Relaxed structures from a DFT study of an adlayer of atomic Br on Si-terminated TiSi(210) (axes b < c < a)

They can include metastable forms and reference structures, such as a clean host or a free molecule. Learned potentials proposed many of the starting structures, and made any amorphous part.

A slab (Br6Si32Ti32), relaxed in rev-vdW-DF2 with the first 36 atoms held:
70
Lattice="10.9641 0 0 -4.5495 8.8918 0 0 0 25" pbc="T T F"
Si -0.157 1.901 6
Si 4.657 3.206 6
Si -2.432 6.347 6
Si 2.382 7.652 6
Ti 2.087 3.151 6.142
Ti 6.984 4.295 6.142
Ti -0.188 7.597 6.142
Ti 4.709 8.741 6.142
Ti 1.447 0.019 6.636
Ti 6.344 1.162 6.636
Ti -0.828 4.465 6.636
Ti 4.069 5.608 6.636
Si 3.774 1.107 6.778
Si 8.588 2.413 6.778
Si 1.499 5.553 6.778
Si 6.313 6.859 6.778
Si 8.401 0.67 8.426
Si 2.251 1.975 8.426
Si 6.126 5.116 8.426
Si -0.024 6.421 8.426
Ti -0.319 1.92 8.568
Ti 4.578 3.064 8.568
Ti -2.594 6.366 8.568
Ti 2.303 7.51 8.568
Ti 7.73 3.234 9.062
Ti 1.663 4.377 9.062
Ti 5.455 7.68 9.062
Ti -0.612 8.823 9.062
Si 6.182 1.181 9.204
Si -0.907 4.322 9.204
Si 3.907 5.627 9.204
Si -3.182 8.768 9.204
Si -0.155 0.744 10.852
Si 3.72 3.885 10.852
Si -2.43 5.19 10.852
Si 1.445 8.331 10.852
Ti 8.238 0.692 11.01
Ti 2.18 1.824 10.976
Ti 5.964 5.138 11.01
Ti -0.095 6.27 10.976
Ti -0.726 3.145 11.415
Ti -3.001 7.591 11.415
Ti 5.338 2.012 11.496
Ti 3.063 6.458 11.496
Si 1.511 4.394 11.649
Si -0.764 8.84 11.649
Si 7.645 3.114 11.675
Si 5.37 7.559 11.675
Si 1.315 2.665 13.27
Si -0.96 7.111 13.27
Ti -0.12 0.559 13.427
Si 6.192 3.994 13.444
Ti -2.394 5.005 13.427
Si 3.917 8.44 13.443
Ti 3.564 3.923 13.453
Ti 1.29 8.368 13.453
Ti 2.904 0.722 13.954
Si -0.896 2.981 13.982
Ti 0.629 5.168 13.954
Si -3.171 7.427 13.982
Ti 7.79 1.926 14.059
Si 5.163 1.992 14.108
Si 2.888 6.438 14.108
Ti 5.515 6.372 14.059
Br 2.345 4.334 15.832
Br 0.071 8.78 15.832
Br 1.108 0.793 15.879
Br -1.167 5.239 15.879
Br 7.794 1.844 16.445
Br 5.519 6.292 16.445

A slab (Br6Si32Ti32), relaxed in rev-vdW-DF2 with the first 36 atoms held:
70
Lattice="10.9641 0 0 -4.5495 8.8918 0 0 0 25" pbc="T T F"
Si -0.157 1.901 6
Si 4.657 3.206 6
Si -2.432 6.347 6
Si 2.382 7.652 6
Ti 2.087 3.151 6.142
Ti 6.984 4.295 6.142
Ti -0.188 7.597 6.142
Ti 4.709 8.741 6.142
Ti 1.447 0.019 6.636
Ti 6.344 1.162 6.636
Ti -0.828 4.465 6.636
Ti 4.069 5.608 6.636
Si 3.774 1.107 6.778
Si 8.588 2.413 6.778
Si 1.499 5.553 6.778
Si 6.313 6.859 6.778
Si 8.401 0.67 8.426
Si 2.251 1.975 8.426
Si 6.126 5.116 8.426
Si -0.024 6.421 8.426
Ti -0.319 1.92 8.568
Ti 4.578 3.064 8.568
Ti -2.594 6.366 8.568
Ti 2.303 7.51 8.568
Ti 7.73 3.234 9.062
Ti 1.663 4.377 9.062
Ti 5.455 7.68 9.062
Ti -0.612 8.823 9.062
Si 6.182 1.181 9.204
Si -0.907 4.322 9.204
Si 3.907 5.627 9.204
Si -3.182 8.768 9.204
Si -0.155 0.744 10.852
Si 3.72 3.885 10.852
Si -2.43 5.19 10.852
Si 1.445 8.331 10.852
Ti 8.242 0.69 11
Ti 2.158 1.857 11.024
Ti 5.972 5.124 11
Ti -0.116 6.302 11.022
Ti 5.344 2.027 11.464
Ti -0.734 3.129 11.489
Ti 3.069 6.455 11.463
Ti -2.995 7.583 11.49
Si 5.401 7.54 11.643
Si 7.663 3.109 11.668
Si 1.496 4.404 11.675
Si -0.762 8.848 11.684
Ti 3.588 3.992 13.328
Si 3.907 8.354 13.296
Ti -0.263 0.674 13.364
Si 6.165 3.947 13.396
Ti -2.524 5.125 13.36
Ti 1.343 8.45 13.422
Si 1.325 2.767 13.468
Si -0.928 7.216 13.484
Ti 2.914 0.871 14.044
Ti 7.853 1.867 13.967
Si 5.128 1.987 14.037
Ti 0.657 5.3 14.044
Ti 5.611 6.376 13.978
Si -0.957 3.325 14.074
Si -3.211 7.776 14.066
Si 2.921 6.375 14.164
Br 9.893 1.56 15.81
Br 7.661 5.943 15.797
Br 6.573 0.578 15.898
Br 4.26 6.433 16.225
Br 2.761 0.94 16.454
Br 0.558 5.362 16.456

A slab (Br7Si32Ti32), relaxed in rev-vdW-DF2 with the first 36 atoms held:
71
Lattice="10.9641 0 0 -4.5495 8.8918 0 0 0 25" pbc="T T F"
Si -0.157 1.901 6
Si 4.657 3.206 6
Si -2.432 6.347 6
Si 2.382 7.652 6
Ti 2.087 3.151 6.142
Ti 6.984 4.295 6.142
Ti -0.188 7.597 6.142
Ti 4.709 8.741 6.142
Ti 1.447 0.019 6.636
Ti 6.344 1.162 6.636
Ti -0.828 4.465 6.636
Ti 4.069 5.608 6.636
Si 3.774 1.107 6.778
Si 8.588 2.413 6.778
Si 1.499 5.553 6.778
Si 6.313 6.859 6.778
Si 8.401 0.67 8.426
Si 2.251 1.975 8.426
Si 6.126 5.116 8.426
Si -0.024 6.421 8.426
Ti -0.319 1.92 8.568
Ti 4.578 3.064 8.568
Ti -2.594 6.366 8.568
Ti 2.303 7.51 8.568
Ti 7.73 3.234 9.062
Ti 1.663 4.377 9.062
Ti 5.455 7.68 9.062
Ti -0.612 8.823 9.062
Si 6.182 1.181 9.204
Si -0.907 4.322 9.204
Si 3.907 5.627 9.204
Si -3.182 8.768 9.204
Si -0.155 0.744 10.852
Si 3.72 3.885 10.852
Si -2.43 5.19 10.852
Si 1.445 8.331 10.852
Ti 8.245 0.682 11.004
Ti 2.174 1.843 10.979
Ti 5.97 5.116 11.008
Ti -0.099 6.284 11.017
Ti -0.724 3.129 11.444
Ti -2.987 7.593 11.447
Ti 5.353 2.02 11.483
Ti 3.033 6.474 11.478
Si 7.662 3.106 11.676
Si 1.51 4.401 11.703
Si 5.39 7.538 11.654
Si -0.75 8.861 11.654
Ti -0.16 0.575 13.346
Si 1.347 2.625 13.326
Si -0.942 7.185 13.349
Ti 1.326 8.398 13.338
Si 6.181 3.956 13.421
Ti -2.431 5.077 13.425
Si 3.933 8.408 13.362
Ti 3.573 3.889 13.46
Ti 7.901 1.925 14.001
Si -0.83 3.185 14.011
Ti 5.644 6.37 14.032
Ti 2.957 0.753 14.054
Ti 0.714 5.253 14.088
Si 3.12 6.316 14.064
Si -3.151 7.599 14.069
Si 5.225 1.896 14.193
Br 1.638 7.277 15.747
Br 9.99 1.477 15.776
Br 2.372 3.943 15.877
Br -1.28 5.255 15.949
Br 6.593 2.111 16.259
Br 5.618 6.278 16.441
Br 3.013 0.415 16.455

A slab (Br7Si32Ti32), relaxed in rev-vdW-DF2 with the first 36 atoms held:
71
Lattice="10.9641 0 0 -4.5495 8.8918 0 0 0 25" pbc="T T F"
Si -0.157 1.901 6
Si 4.657 3.206 6
Si -2.432 6.347 6
Si 2.382 7.652 6
Ti 2.087 3.151 6.142
Ti 6.984 4.295 6.142
Ti -0.188 7.597 6.142
Ti 4.709 8.741 6.142
Ti 1.447 0.019 6.636
Ti 6.344 1.162 6.636
Ti -0.828 4.465 6.636
Ti 4.069 5.608 6.636
Si 3.774 1.107 6.778
Si 8.588 2.413 6.778
Si 1.499 5.553 6.778
Si 6.313 6.859 6.778
Si 8.401 0.67 8.426
Si 2.251 1.975 8.426
Si 6.126 5.116 8.426
Si -0.024 6.421 8.426
Ti -0.319 1.92 8.568
Ti 4.578 3.064 8.568
Ti -2.594 6.366 8.568
Ti 2.303 7.51 8.568
Ti 7.73 3.234 9.062
Ti 1.663 4.377 9.062
Ti 5.455 7.68 9.062
Ti -0.612 8.823 9.062
Si 6.182 1.181 9.204
Si -0.907 4.322 9.204
Si 3.907 5.627 9.204
Si -3.182 8.768 9.204
Si -0.155 0.744 10.852
Si 3.72 3.885 10.852
Si -2.43 5.19 10.852
Si 1.445 8.331 10.852
Ti 8.241 0.694 10.982
Ti 2.166 1.841 11.027
Ti 5.968 5.151 11.002
Ti -0.1 6.287 10.981
Ti -0.711 3.152 11.442
Ti 5.347 2.029 11.459
Ti 3.069 6.456 11.452
Ti -3.005 7.566 11.458
Si 7.675 3.108 11.649
Si 1.517 4.381 11.66
Si 5.38 7.551 11.679
Si -0.768 8.864 11.705
Si 6.203 3.99 13.313
Ti -2.446 5.053 13.342
Si -0.925 7.115 13.327
Si 3.803 8.408 13.314
Si 1.336 2.721 13.448
Ti 3.624 3.976 13.411
Ti -0.251 0.63 13.456
Ti 1.278 8.411 13.466
Ti 7.828 1.966 14.045
Ti 0.608 5.209 14.002
Si 2.823 6.42 14.041
Ti 5.595 6.439 14.003
Si 5.252 2.03 14.068
Si -0.917 3.126 14.056
Si -3.064 7.732 14.066
Ti 3.022 0.861 14.171
Br 7.72 5.979 15.743
Br 5.396 8.54 15.797
Br 4.192 5.106 15.851
Br 0.313 8.626 15.868
Br 2.092 1.617 16.345
Br 7.5 2.304 16.425
Br 0.471 5.046 16.394

A slab (Br7Si32Ti32), relaxed in rev-vdW-DF2 with the first 36 atoms held:
71
Lattice="10.9641 0 0 -4.5495 8.8918 0 0 0 25" pbc="T T F"
Si -0.157 1.901 6
Si 4.657 3.206 6
Si -2.432 6.347 6
Si 2.382 7.652 6
Ti 2.087 3.151 6.142
Ti 6.984 4.295 6.142
Ti -0.188 7.597 6.142
Ti 4.709 8.741 6.142
Ti 1.447 0.019 6.636
Ti 6.344 1.162 6.636
Ti -0.828 4.465 6.636
Ti 4.069 5.608 6.636
Si 3.774 1.107 6.778
Si 8.588 2.413 6.778
Si 1.499 5.553 6.778
Si 6.313 6.859 6.778
Si 8.401 0.67 8.426
Si 2.251 1.975 8.426
Si 6.126 5.116 8.426
Si -0.024 6.421 8.426
Ti -0.319 1.92 8.568
Ti 4.578 3.064 8.568
Ti -2.594 6.366 8.568
Ti 2.303 7.51 8.568
Ti 7.73 3.234 9.062
Ti 1.663 4.377 9.062
Ti 5.455 7.68 9.062
Ti -0.612 8.823 9.062
Si 6.182 1.181 9.204
Si -0.907 4.322 9.204
Si 3.907 5.627 9.204
Si -3.182 8.768 9.204
Si -0.155 0.744 10.852
Si 3.72 3.885 10.852
Si -2.43 5.19 10.852
Si 1.445 8.331 10.852
Ti 8.242 0.689 10.992
Ti 2.175 1.844 10.989
Ti 5.968 5.126 11.008
Ti -0.098 6.287 11.021
Ti 5.342 2.012 11.471
Ti -0.736 3.134 11.478
Ti 3.06 6.459 11.482
Ti -3.005 7.584 11.454
Si 5.389 7.553 11.644
Si 7.655 3.102 11.662
Si 1.513 4.4 11.678
Si -0.757 8.844 11.669
Si 1.304 2.657 13.338
Si 3.873 8.447 13.315
Ti -0.256 0.645 13.356
Ti 3.551 3.891 13.427
Si 6.124 3.928 13.36
Ti -2.527 5.077 13.369
Si -0.987 7.143 13.363
Ti 1.297 8.332 13.422
Ti 5.67 6.389 13.948
Ti 2.95 0.816 14.027
Ti 7.9 1.955 13.999
Ti 0.801 5.324 14.012
Si -3.18 7.766 14.041
Si -0.855 3.365 14.095
Si 3.118 6.395 14.121
Si 5.217 1.886 14.191
Br 9.945 1.466 15.775
Br 7.658 5.891 15.784
Br 2.36 4.12 15.855
Br 0.729 7.226 15.866
Br 4.372 6.832 16.185
Br 6.575 2.108 16.26
Br 2.746 0.732 16.444

A slab (Br7Si32Ti32), relaxed in rev-vdW-DF2 with the first 36 atoms held:
71
Lattice="10.9641 0 0 -4.5495 8.8918 0 0 0 25" pbc="T T F"
Si -0.157 1.901 6
Si 4.657 3.206 6
Si -2.432 6.347 6
Si 2.382 7.652 6
Ti 2.087 3.151 6.142
Ti 6.984 4.295 6.142
Ti -0.188 7.597 6.142
Ti 4.709 8.741 6.142
Ti 1.447 0.019 6.636
Ti 6.344 1.162 6.636
Ti -0.828 4.465 6.636
Ti 4.069 5.608 6.636
Si 3.774 1.107 6.778
Si 8.588 2.413 6.778
Si 1.499 5.553 6.778
Si 6.313 6.859 6.778
Si 8.401 0.67 8.426
Si 2.251 1.975 8.426
Si 6.126 5.116 8.426
Si -0.024 6.421 8.426
Ti -0.319 1.92 8.568
Ti 4.578 3.064 8.568
Ti -2.594 6.366 8.568
Ti 2.303 7.51 8.568
Ti 7.73 3.234 9.062
Ti 1.663 4.377 9.062
Ti 5.455 7.68 9.062
Ti -0.612 8.823 9.062
Si 6.182 1.181 9.204
Si -0.907 4.322 9.204
Si 3.907 5.627 9.204
Si -3.182 8.768 9.204
Si -0.155 0.744 10.852
Si 3.72 3.885 10.852
Si -2.43 5.19 10.852
Si 1.445 8.331 10.852
Ti 8.249 0.672 11.004
Ti 2.163 1.849 11.018
Ti 5.975 5.118 10.99
Ti -0.118 6.301 11.02
Ti 5.323 2.016 11.441
Ti -0.732 3.131 11.464
Ti 3.072 6.461 11.473
Ti -2.987 7.602 11.485
Si 7.666 3.085 11.677
Si 1.503 4.417 11.663
Si 5.418 7.526 11.66
Si -0.76 8.847 11.677
Ti -0.239 0.65 13.35
Si 6.132 3.934 13.313
Ti 3.561 3.957 13.338
Si 3.922 8.344 13.311
Si 1.292 2.746 13.391
Ti -2.552 5.131 13.408
Ti 1.351 8.392 13.423
Si -0.935 7.175 13.452
Ti 2.947 0.889 13.994
Si 5.27 1.888 14.001
Ti 7.865 1.867 14.02
Si -0.942 3.336 14.044
Ti 0.678 5.292 14.038
Ti 5.646 6.334 14.019
Si -3.198 7.724 14.148
Si 2.978 6.324 14.219
Br 9.911 1.578 15.798
Br 3.761 2.827 15.784
Br 7.351 5.06 15.841
Br 6.619 0.492 15.942
Br 4.288 6.657 16.272
Br -2.193 8.588 16.269
Br 0.595 5.327 16.452

A slab (Br8Si32Ti32), relaxed in rev-vdW-DF2 with the first 36 atoms held:
72
Lattice="10.9641 0 0 -4.5495 8.8918 0 0 0 25" pbc="T T F"
Si -0.157 1.901 6
Si 4.657 3.206 6
Si -2.432 6.347 6
Si 2.382 7.652 6
Ti 2.087 3.151 6.142
Ti 6.984 4.295 6.142
Ti -0.188 7.597 6.142
Ti 4.709 8.741 6.142
Ti 1.447 0.019 6.636
Ti 6.344 1.162 6.636
Ti -0.828 4.465 6.636
Ti 4.069 5.608 6.636
Si 3.774 1.107 6.778
Si 8.588 2.413 6.778
Si 1.499 5.553 6.778
Si 6.313 6.859 6.778
Si 8.401 0.67 8.426
Si 2.251 1.975 8.426
Si 6.126 5.116 8.426
Si -0.024 6.421 8.426
Ti -0.319 1.92 8.568
Ti 4.578 3.064 8.568
Ti -2.594 6.366 8.568
Ti 2.303 7.51 8.568
Ti 7.73 3.234 9.062
Ti 1.663 4.377 9.062
Ti 5.455 7.68 9.062
Ti -0.612 8.823 9.062
Si 6.182 1.181 9.204
Si -0.907 4.322 9.204
Si 3.907 5.627 9.204
Si -3.182 8.768 9.204
Si -0.155 0.744 10.852
Si 3.72 3.885 10.852
Si -2.43 5.19 10.852
Si 1.445 8.331 10.852
Ti 8.254 0.659 11.006
Ti 2.159 1.856 11.008
Ti 5.979 5.105 11.006
Ti -0.115 6.302 11.008
Ti 5.338 2.013 11.479
Ti -0.724 3.151 11.478
Ti 3.064 6.459 11.479
Ti -2.999 7.597 11.478
Si 7.685 3.074 11.665
Si 1.511 4.43 11.668
Si 5.411 7.519 11.665
Si -0.764 8.876 11.668
Si 1.268 2.715 13.334
Si 6.153 3.882 13.333
Si -1.007 7.16 13.334
Si 3.878 8.328 13.333
Ti -0.266 0.647 13.379
Ti 3.579 3.849 13.383
Ti -2.541 5.093 13.379
Ti 1.304 8.295 13.383
Ti 2.978 0.92 14.008
Ti 7.973 1.872 14.006
Ti 0.704 5.366 14.008
Ti 5.698 6.318 14.006
Si 5.382 1.768 14.146
Si -0.9 3.331 14.148
Si 3.107 6.214 14.147
Si -3.175 7.777 14.148
Br 9.767 0.988 15.789
Br 3.307 2.895 15.793
Br 7.492 5.434 15.789
Br 1.033 7.341 15.793
Br 6.637 2.058 16.275
Br 0.071 4.176 16.278
Br 4.362 6.503 16.276
Br -2.203 8.621 16.278

A slab (Br8Si32Ti32), relaxed in rev-vdW-DF2 with the first 36 atoms held:
72
Lattice="10.9641 0 0 -4.5495 8.8918 0 0 0 25" pbc="T T F"
Si -0.157 1.901 6
Si 4.657 3.206 6
Si -2.432 6.347 6
Si 2.382 7.652 6
Ti 2.087 3.151 6.142
Ti 6.984 4.295 6.142
Ti -0.188 7.597 6.142
Ti 4.709 8.741 6.142
Ti 1.447 0.019 6.636
Ti 6.344 1.162 6.636
Ti -0.828 4.465 6.636
Ti 4.069 5.608 6.636
Si 3.774 1.107 6.778
Si 8.588 2.413 6.778
Si 1.499 5.553 6.778
Si 6.313 6.859 6.778
Si 8.401 0.67 8.426
Si 2.251 1.975 8.426
Si 6.126 5.116 8.426
Si -0.024 6.421 8.426
Ti -0.319 1.92 8.568
Ti 4.578 3.064 8.568
Ti -2.594 6.366 8.568
Ti 2.303 7.51 8.568
Ti 7.73 3.234 9.062
Ti 1.663 4.377 9.062
Ti 5.455 7.68 9.062
Ti -0.612 8.823 9.062
Si 6.182 1.181 9.204
Si -0.907 4.322 9.204
Si 3.907 5.627 9.204
Si -3.182 8.768 9.204
Si -0.155 0.744 10.852
Si 3.72 3.885 10.852
Si -2.43 5.19 10.852
Si 1.445 8.331 10.852
Ti 8.248 0.674 11.001
Ti 2.172 1.842 11.018
Ti 5.968 5.135 10.98
Ti -0.109 6.299 11.016
Ti 5.335 2.011 11.49
Ti -0.723 3.135 11.459
Ti 3.067 6.457 11.467
Ti -3.005 7.59 11.502
Si 7.668 3.099 11.622
Si 1.521 4.399 11.675
Si 5.388 7.542 11.657
Si -0.767 8.863 11.733
Ti -0.259 0.641 13.336
Si 6.146 3.98 13.271
Si 3.867 8.37 13.345
Si 1.317 2.688 13.385
Ti 3.583 3.908 13.405
Ti -2.539 5.101 13.365
Si -0.981 7.114 13.402
Ti 1.313 8.321 13.411
Ti 7.955 1.942 13.904
Si -0.902 3.337 14.035
Ti 0.693 5.261 14.027
Ti 5.63 6.38 13.995
Si 5.41 1.932 14.124
Ti 3.091 0.862 14.198
Si 2.972 6.32 14.197
Si -3.174 7.77 14.175
Br 9.903 1.496 15.72
Br 7.48 5.585 15.759
Br 0.47 8.504 15.847
Br 3.313 2.969 15.871
Br 6.723 2.364 16.153
Br 4.257 6.707 16.264
Br 0.532 5.092 16.443
Br -2.721 8.819 16.402

A slab (Br8Si32Ti32), relaxed in rev-vdW-DF2 with the first 36 atoms held:
72
Lattice="10.9641 0 0 -4.5495 8.8918 0 0 0 25" pbc="T T F"
Si -0.157 1.901 6
Si 4.657 3.206 6
Si -2.432 6.347 6
Si 2.382 7.652 6
Ti 2.087 3.151 6.142
Ti 6.984 4.295 6.142
Ti -0.188 7.597 6.142
Ti 4.709 8.741 6.142
Ti 1.447 0.019 6.636
Ti 6.344 1.162 6.636
Ti -0.828 4.465 6.636
Ti 4.069 5.608 6.636
Si 3.774 1.107 6.778
Si 8.588 2.413 6.778
Si 1.499 5.553 6.778
Si 6.313 6.859 6.778
Si 8.401 0.67 8.426
Si 2.251 1.975 8.426
Si 6.126 5.116 8.426
Si -0.024 6.421 8.426
Ti -0.319 1.92 8.568
Ti 4.578 3.064 8.568
Ti -2.594 6.366 8.568
Ti 2.303 7.51 8.568
Ti 7.73 3.234 9.062
Ti 1.663 4.377 9.062
Ti 5.455 7.68 9.062
Ti -0.612 8.823 9.062
Si 6.182 1.181 9.204
Si -0.907 4.322 9.204
Si 3.907 5.627 9.204
Si -3.182 8.768 9.204
Si -0.155 0.744 10.852
Si 3.72 3.885 10.852
Si -2.43 5.19 10.852
Si 1.445 8.331 10.852
Ti 8.252 0.663 11.009
Ti 2.164 1.858 11.009
Ti 5.979 5.112 11.001
Ti -0.113 6.296 11.018
Ti 5.326 2.019 11.473
Ti -0.722 3.136 11.481
Ti 3.067 6.467 11.499
Ti -2.998 7.594 11.481
Si 7.677 3.079 11.669
Si 1.513 4.434 11.707
Si 5.407 7.528 11.666
Si -0.763 8.862 11.663
Ti -0.225 0.64 13.329
Ti 3.609 3.882 13.342
Si 6.17 3.907 13.335
Si 1.32 2.722 13.367
Ti -2.53 5.096 13.411
Si -0.984 7.141 13.358
Ti 1.31 8.318 13.398
Si 3.897 8.365 13.361
Ti 3.003 0.894 13.98
Ti 5.714 6.341 14.003
Si 5.383 1.796 14.107
Ti 7.933 1.906 14.055
Si -0.887 3.333 14.088
Si -3.155 7.772 14.145
Ti 0.725 5.314 14.212
Si 3.114 6.225 14.172
Br 10.069 1.407 15.707
Br 3.709 2.826 15.734
Br 7.458 5.428 15.825
Br 0.932 7.518 15.806
Br 4.329 6.679 16.254
Br -2.291 8.709 16.274
Br 6.948 1.932 16.414
Br 0.809 4.34 16.535

A slab (Br8Si32Ti32), relaxed in rev-vdW-DF2 with the first 36 atoms held:
72
Lattice="10.9641 0 0 -4.5495 8.8918 0 0 0 25" pbc="T T F"
Si -0.157 1.901 6
Si 4.657 3.206 6
Si -2.432 6.347 6
Si 2.382 7.652 6
Ti 2.087 3.151 6.142
Ti 6.984 4.295 6.142
Ti -0.188 7.597 6.142
Ti 4.709 8.741 6.142
Ti 1.447 0.019 6.636
Ti 6.344 1.162 6.636
Ti -0.828 4.465 6.636
Ti 4.069 5.608 6.636
Si 3.774 1.107 6.778
Si 8.588 2.413 6.778
Si 1.499 5.553 6.778
Si 6.313 6.859 6.778
Si 8.401 0.67 8.426
Si 2.251 1.975 8.426
Si 6.126 5.116 8.426
Si -0.024 6.421 8.426
Ti -0.319 1.92 8.568
Ti 4.578 3.064 8.568
Ti -2.594 6.366 8.568
Ti 2.303 7.51 8.568
Ti 7.73 3.234 9.062
Ti 1.663 4.377 9.062
Ti 5.455 7.68 9.062
Ti -0.612 8.823 9.062
Si 6.182 1.181 9.204
Si -0.907 4.322 9.204
Si 3.907 5.627 9.204
Si -3.182 8.768 9.204
Si -0.155 0.744 10.852
Si 3.72 3.885 10.852
Si -2.43 5.19 10.852
Si 1.445 8.331 10.852
Ti 8.258 0.65 11.007
Ti 2.168 1.844 11.014
Ti 5.97 5.11 10.996
Ti -0.107 6.286 11.028
Ti -2.959 7.604 11.392
Ti 5.345 2.006 11.467
Ti -0.723 3.129 11.48
Ti 3.044 6.478 11.458
Si 7.671 3.075 11.644
Si 1.516 4.399 11.703
Si -0.751 8.846 11.669
Si 5.448 7.506 11.751
Ti -0.211 0.678 13.338
Si 6.153 3.882 13.314
Ti 1.325 8.346 13.31
Si 1.363 2.716 13.44
Si -1.019 7.154 13.406
Si 3.938 8.369 13.383
Ti 3.611 3.897 13.49
Ti -2.579 5.081 13.456
Ti 7.883 1.892 13.945
Si -3.35 7.579 13.908
Ti 2.878 0.757 14.024
Si 5.207 1.787 14.15
Si -0.912 3.305 14.063
Ti 0.69 5.278 14.125
Si 3.104 6.297 14.06
Ti 5.607 6.155 14.74
Br 9.907 1.512 15.692
Br 1.586 7.328 15.695
Br 7.766 5.196 16.003
Br 4.158 4.264 16.053
Br 6.539 1.843 16.181
Br 2.765 0.654 16.407
Br 0.45 4.433 16.482
Br 5.225 7.424 16.817

A slab (Br9Si32Ti32), relaxed in rev-vdW-DF2 with the first 36 atoms held:
73
Lattice="10.9641 0 0 -4.5495 8.8918 0 0 0 25" pbc="T T F"
Si -0.157 1.901 6
Si 4.657 3.206 6
Si -2.432 6.347 6
Si 2.382 7.652 6
Ti 2.087 3.151 6.142
Ti 6.984 4.295 6.142
Ti -0.188 7.597 6.142
Ti 4.709 8.741 6.142
Ti 1.447 0.019 6.636
Ti 6.344 1.162 6.636
Ti -0.828 4.465 6.636
Ti 4.069 5.608 6.636
Si 3.774 1.107 6.778
Si 8.588 2.413 6.778
Si 1.499 5.553 6.778
Si 6.313 6.859 6.778
Si 8.401 0.67 8.426
Si 2.251 1.975 8.426
Si 6.126 5.116 8.426
Si -0.024 6.421 8.426
Ti -0.319 1.92 8.568
Ti 4.578 3.064 8.568
Ti -2.594 6.366 8.568
Ti 2.303 7.51 8.568
Ti 7.73 3.234 9.062
Ti 1.663 4.377 9.062
Ti 5.455 7.68 9.062
Ti -0.612 8.823 9.062
Si 6.182 1.181 9.204
Si -0.907 4.322 9.204
Si 3.907 5.627 9.204
Si -3.182 8.768 9.204
Si -0.155 0.744 10.852
Si 3.72 3.885 10.852
Si -2.43 5.19 10.852
Si 1.445 8.331 10.852
Ti 8.251 0.684 10.985
Ti 2.176 1.843 11.006
Ti 5.966 5.138 10.99
Ti -0.09 6.283 11.013
Ti -3.034 7.583 11.446
Ti 5.336 2.013 11.455
Ti -0.712 3.124 11.477
Ti 3.073 6.47 11.485
Si 7.679 3.083 11.643
Si 1.523 4.405 11.707
Si 5.389 7.536 11.698
Si -0.779 8.848 11.674
Ti -0.171 0.65 13.311
Si 6.186 3.983 13.271
Si -1.079 7.085 13.272
Si 3.873 8.46 13.319
Si 1.463 2.69 13.42
Ti 3.634 4.032 13.443
Ti -2.473 5.013 13.402
Ti 1.258 8.385 13.394
Ti 7.931 2.048 14.02
Ti 2.992 0.747 14.067
Si 5.222 1.961 14.107
Si -0.725 3.238 14.06
Ti 0.669 5.311 14.096
Si 2.894 6.449 14.183
Ti 5.512 6.368 14.189
Si -3.234 7.651 14.197
Br 0.027 7.643 15.624
Br 10.056 1.459 15.719
Br 8.213 4.216 15.833
Br 4.645 4.369 15.844
Br 6.462 1.434 16.121
Br 3.663 7.317 16.273
Br 2.621 1.41 16.398
Br 0.974 4.618 16.449
Br 7.023 7.152 16.419

A slab (Br9Si32Ti32), relaxed in rev-vdW-DF2 with the first 36 atoms held:
73
Lattice="10.9641 0 0 -4.5495 8.8918 0 0 0 25" pbc="T T F"
Si -0.157 1.901 6
Si 4.657 3.206 6
Si -2.432 6.347 6
Si 2.382 7.652 6
Ti 2.087 3.151 6.142
Ti 6.984 4.295 6.142
Ti -0.188 7.597 6.142
Ti 4.709 8.741 6.142
Ti 1.447 0.019 6.636
Ti 6.344 1.162 6.636
Ti -0.828 4.465 6.636
Ti 4.069 5.608 6.636
Si 3.774 1.107 6.778
Si 8.588 2.413 6.778
Si 1.499 5.553 6.778
Si 6.313 6.859 6.778
Si 8.401 0.67 8.426
Si 2.251 1.975 8.426
Si 6.126 5.116 8.426
Si -0.024 6.421 8.426
Ti -0.319 1.92 8.568
Ti 4.578 3.064 8.568
Ti -2.594 6.366 8.568
Ti 2.303 7.51 8.568
Ti 7.73 3.234 9.062
Ti 1.663 4.377 9.062
Ti 5.455 7.68 9.062
Ti -0.612 8.823 9.062
Si 6.182 1.181 9.204
Si -0.907 4.322 9.204
Si 3.907 5.627 9.204
Si -3.182 8.768 9.204
Si -0.155 0.744 10.852
Si 3.72 3.885 10.852
Si -2.43 5.19 10.852
Si 1.445 8.331 10.852
Ti 8.249 0.672 10.995
Ti 2.162 1.854 11.007
Ti 5.978 5.125 11.006
Ti -0.105 6.284 11.014
Ti 5.319 2.011 11.439
Ti -0.711 3.125 11.471
Ti 3.063 6.468 11.497
Ti -3.013 7.602 11.455
Si -0.774 8.85 11.643
Si 7.686 3.075 11.686
Si 1.516 4.436 11.74
Si 5.395 7.538 11.653
Ti -0.207 0.617 13.306
Ti 3.624 3.862 13.321
Si 6.164 3.884 13.31
Si -1.031 7.146 13.294
Si 3.884 8.376 13.339
Si 1.355 2.709 13.392
Ti 1.292 8.269 13.39
Ti -2.561 5.083 13.69
Ti 2.994 0.833 13.969
Si 5.41 1.76 14.04
Ti 5.627 6.339 13.969
Si -0.847 3.242 14.06
Ti 7.937 1.885 14.152
Si 3.07 6.201 14.189
Si -3.193 7.699 14.169
Ti 0.708 5.308 14.38
Br -0.754 1.475 15.709
Br 3.92 2.668 15.676
Br 0.924 7.71 15.827
Br 6.638 5.009 15.856
Br -1.314 5.334 16.011
Br 4.205 7.019 16.182
Br -2.392 8.675 16.272
Br 7.141 1.717 16.53
Br 1.612 4.406 16.65
